Relaxed surfaces of Sc2S3 (Fddd)

Miller indices refer to the conventional cell with roughly a = 7.4 Å, b = 10.4 Å, c = 22.1 Å. A slab's termination, or an adsorbate's site, needn't be the most stable one. Unless it was free, the lattice is the bulk crystal's, which may come from another functional.

A (010) slab with O added as an adsorbate (1 O, 24 S and 16 Sc atoms), relaxed in r2SCAN with the first 20 atoms held:
41
Lattice="7.4143 0 0 -3.7072 11.0589 0 0 0 22.812" pbc="T T F"
S 6.341 1.041 5.924
S -0.78 4.488 5.924
S -0.779 8.3 6.234
S 2.633 8.288 6.234
S 2.878 1.035 6.27
S 2.683 4.495 6.27
Sc 0.878 6.444 6.348
Sc 0.976 10.144 6.348
Sc 0.817 2.661 6.437
Sc 4.744 2.869 6.437
Sc -0.946 8.252 8.733
Sc 2.799 8.337 8.733
S 0.974 6.488 8.818
S 0.88 10.101 8.818
Sc 2.787 0.909 8.855
S 0.99 2.754 8.911
S 4.571 2.775 8.911
Sc 2.774 4.62 8.855
S 4.574 6.495 8.897
S -2.721 10.093 8.897
S 2.718 0.962 11.423
S 2.849 4.568 11.41
Sc 4.667 6.438 11.433
S -1.004 8.329 11.439
S 2.822 8.256 11.378
S 6.537 0.981 11.508
S -0.967 4.575 11.491
Sc -2.823 10.134 11.467
Sc 4.619 2.717 11.583
Sc 0.96 2.819 11.557
Sc 2.696 8.004 13.846
Sc 6.525 1.028 13.991
Sc -0.864 4.625 13.962
Sc -0.939 8.409 13.988
S -3.033 9.988 14.025
S 0.846 2.823 14.07
S 4.789 2.777 14.086
S 4.69 6.482 14.054
S 0.722 6.591 14.431
S 1.54 9.971 14.832
O -0.077 9.823 15.019

A (010) slab with O added as an adsorbate (1 O, 24 S and 16 Sc atoms), relaxed in r2SCAN with the first 20 atoms held:
41
Lattice="7.4143 0 0 -3.7072 11.0589 0 0 0 22.812" pbc="T T F"
S 6.341 1.041 5.924
S -0.78 4.488 5.924
S -0.779 8.3 6.234
S 2.633 8.288 6.234
S 2.878 1.035 6.27
S 2.683 4.495 6.27
Sc 0.878 6.444 6.348
Sc 0.976 10.144 6.348
Sc 0.817 2.661 6.437
Sc 4.744 2.869 6.437
Sc -0.946 8.252 8.733
Sc 2.799 8.337 8.733
S 0.974 6.488 8.818
S 0.88 10.101 8.818
Sc 2.787 0.909 8.855
S 0.99 2.754 8.911
S 4.571 2.775 8.911
Sc 2.774 4.62 8.855
S 4.574 6.495 8.897
S -2.721 10.093 8.897
S 2.723 0.975 11.42
S 2.827 4.555 11.415
Sc 4.649 6.43 11.433
S -0.979 8.28 11.413
S 2.863 8.317 11.386
S 6.536 0.94 11.536
S -1.004 4.544 11.519
Sc -2.716 10.144 11.46
Sc 4.619 2.715 11.597
Sc 0.926 2.808 11.601
S 1.047 6.378 13.798
Sc 2.844 8.318 13.832
Sc 6.436 0.903 14.001
Sc -0.903 4.643 14.035
S 4.619 6.515 13.978
Sc -0.756 8.178 13.95
S -2.761 10.045 14.044
S 4.774 2.744 14.107
S 0.75 2.752 14.117
S 1.104 9.881 14.55
O -0.116 6.477 15.036

A (010) slab with O added as an adsorbate (1 O, 24 S and 16 Sc atoms), relaxed in r2SCAN with the first 20 atoms held:
41
Lattice="7.4143 0 0 -3.7072 11.0589 0 0 0 22.812" pbc="T T F"
S 6.341 1.041 5.924
S -0.78 4.488 5.924
S -0.779 8.3 6.234
S 2.633 8.288 6.234
S 2.878 1.035 6.27
S 2.683 4.495 6.27
Sc 0.878 6.444 6.348
Sc 0.976 10.144 6.348
Sc 0.817 2.661 6.437
Sc 4.744 2.869 6.437
Sc -0.946 8.252 8.733
Sc 2.799 8.337 8.733
S 0.974 6.488 8.818
S 0.88 10.101 8.818
Sc 2.787 0.909 8.855
S 0.99 2.754 8.911
S 4.571 2.775 8.911
Sc 2.774 4.62 8.855
S 4.574 6.495 8.897
S -2.721 10.093 8.897
S 2.783 0.958 11.431
Sc 4.678 2.725 11.428
S 2.898 4.556 11.417
S -0.983 8.309 11.434
S 2.864 8.287 11.413
Sc 4.665 6.422 11.461
Sc -2.763 10.171 11.452
S 6.635 1.005 11.567
S -0.915 4.572 11.577
Sc 1.119 2.8 12.238
Sc 2.643 8.19 13.87
Sc -0.855 8.395 13.903
Sc 6.406 0.918 13.993
O -0.118 2.772 13.96
Sc -0.947 4.612 14.019
S 4.546 2.757 14.059
S 4.685 6.572 14.082
S -2.922 10.058 14.072
S 2.508 2.763 14.379
S 0.731 6.534 14.4
S 1.035 10.012 14.423

A (010) slab with O added as an adsorbate (1 O, 24 S and 16 Sc atoms), relaxed in r2SCAN with the first 20 atoms held:
41
Lattice="7.4143 0 0 -3.7072 11.0589 0 0 0 22.812" pbc="T T F"
S 6.341 1.041 5.924
S -0.78 4.488 5.924
S -0.779 8.3 6.234
S 2.633 8.288 6.234
S 2.878 1.035 6.27
S 2.683 4.495 6.27
Sc 0.878 6.444 6.348
Sc 0.976 10.144 6.348
Sc 0.817 2.661 6.437
Sc 4.744 2.869 6.437
Sc -0.946 8.252 8.733
Sc 2.799 8.337 8.733
S 0.974 6.488 8.818
S 0.88 10.101 8.818
Sc 2.787 0.909 8.855
S 0.99 2.754 8.911
S 4.571 2.775 8.911
Sc 2.774 4.62 8.855
S 4.574 6.495 8.897
S -2.721 10.093 8.897
O 2.257 4.385 10.812
S 2.826 0.998 11.418
S 2.969 8.267 11.436
S -0.84 8.366 11.412
S 6.661 0.964 11.543
S -0.844 4.578 11.541
Sc 4.857 6.508 11.489
Sc -2.687 10.163 11.476
Sc 1.086 2.86 11.594
Sc 4.788 2.694 11.651
S 3.192 4.638 12.19
Sc 2.825 8.189 13.914
Sc -0.65 8.43 13.902
Sc 6.608 0.918 14.019
Sc -0.712 4.612 14.019
S 0.921 2.755 14.131
S 4.921 6.597 14.095
S -2.723 10.028 14.063
S 4.952 2.761 14.165
S 0.929 6.589 14.435
S 1.237 10.022 14.445

A (010) slab with S added as an adsorbate (25 S and 16 Sc atoms), relaxed in r2SCAN with the first 20 atoms held:
41
Lattice="7.4143 0 0 -3.7072 11.0589 0 0 0 22.812" pbc="T T F"
S 6.341 1.041 5.924
S -0.78 4.488 5.924
S -0.779 8.3 6.234
S 2.633 8.288 6.234
S 2.878 1.035 6.27
S 2.683 4.495 6.27
Sc 0.878 6.444 6.348
Sc 0.976 10.144 6.348
Sc 0.817 2.661 6.437
Sc 4.744 2.869 6.437
Sc -0.946 8.252 8.733
Sc 2.799 8.337 8.733
S 0.974 6.488 8.818
S 0.88 10.101 8.818
Sc 2.787 0.909 8.855
S 0.99 2.754 8.911
S 4.571 2.775 8.911
Sc 2.774 4.62 8.855
S 4.574 6.495 8.897
S -2.721 10.093 8.897
S 2.729 0.977 11.41
S 2.844 4.557 11.417
S -1.007 8.278 11.386
S 2.834 8.296 11.427
Sc -2.81 10.158 11.444
S 6.567 0.99 11.537
S -0.973 4.587 11.52
Sc 4.584 6.442 11.45
Sc 4.638 2.717 11.602
Sc 0.948 2.818 11.579
Sc -0.962 8.294 13.831
S 0.917 10.16 13.781
Sc -0.865 4.63 13.985
S 4.647 6.537 14.047
Sc 2.664 8.295 13.983
S -2.792 10.055 13.992
Sc 6.519 0.96 14.074
S 0.825 2.817 14.1
S 4.815 2.792 14.113
S 0.742 6.659 14.502
S 1.753 10.123 15.688

A (010) slab with S added as an adsorbate (25 S and 16 Sc atoms), relaxed in r2SCAN with the first 20 atoms held:
41
Lattice="7.4143 0 0 -3.7072 11.0589 0 0 0 22.812" pbc="T T F"
S 6.341 1.041 5.924
S -0.78 4.488 5.924
S -0.779 8.3 6.234
S 2.633 8.288 6.234
S 2.878 1.035 6.27
S 2.683 4.495 6.27
Sc 0.878 6.444 6.348
Sc 0.976 10.144 6.348
Sc 0.817 2.661 6.437
Sc 4.744 2.869 6.437
Sc -0.946 8.252 8.733
Sc 2.799 8.337 8.733
S 0.974 6.488 8.818
S 0.88 10.101 8.818
Sc 2.787 0.909 8.855
S 0.99 2.754 8.911
S 4.571 2.775 8.911
Sc 2.774 4.62 8.855
S 4.574 6.495 8.897
S -2.721 10.093 8.897
S 2.73 0.973 11.405
S 2.859 4.549 11.401
S -0.999 8.309 11.42
S 2.842 8.285 11.411
Sc 4.668 2.713 11.483
Sc 4.643 6.431 11.48
Sc -2.799 10.162 11.475
S 6.518 0.958 11.571
Sc 0.922 2.814 11.558
S -0.997 4.56 11.575
Sc 2.66 8.195 13.887
Sc -0.833 8.397 13.898
S 0.848 2.77 13.992
Sc 6.452 0.961 14.111
S 4.44 2.669 14.067
Sc -0.867 4.592 14.115
S 4.714 6.555 14.066
S -2.895 10.033 14.067
S 0.761 6.558 14.417
S 1.064 10.009 14.414
S 5.569 2.839 15.781

A (010) slab (24 S and 16 Sc atoms), relaxed in r2SCAN with the first 20 atoms held:
40
Lattice="7.4143 0 0 -3.7072 11.0589 0 0 0 22.812" pbc="T T F"
S 6.341 1.041 5.924
S -0.78 4.488 5.924
S -0.779 8.3 6.234
S 2.633 8.288 6.234
S 2.878 1.035 6.27
S 2.683 4.495 6.27
Sc 0.878 6.444 6.348
Sc 0.976 10.144 6.348
Sc 0.817 2.661 6.437
Sc 4.744 2.869 6.437
Sc -0.946 8.252 8.733
Sc 2.799 8.337 8.733
S 0.974 6.488 8.818
S 0.88 10.101 8.818
Sc 2.787 0.909 8.855
S 0.99 2.754 8.911
S 4.571 2.775 8.911
Sc 2.774 4.62 8.855
S 4.574 6.495 8.897
S -2.721 10.093 8.897
S 2.719 0.965 11.415
S 2.838 4.563 11.415
S -0.993 8.304 11.402
S 2.841 8.282 11.4
S 6.533 0.957 11.495
S -0.977 4.569 11.495
Sc 4.638 6.438 11.457
Sc -2.789 10.148 11.458
Sc 4.612 2.721 11.579
Sc 0.943 2.806 11.58
Sc 2.665 8.188 13.875
Sc -0.823 8.395 13.877
Sc 6.435 0.913 13.964
Sc -0.883 4.612 13.965
S 4.725 6.561 14.041
S -2.883 10.021 14.043
S 0.775 2.757 14.078
S 4.776 2.768 14.076
S 0.775 6.567 14.391
S 1.067 10.015 14.383
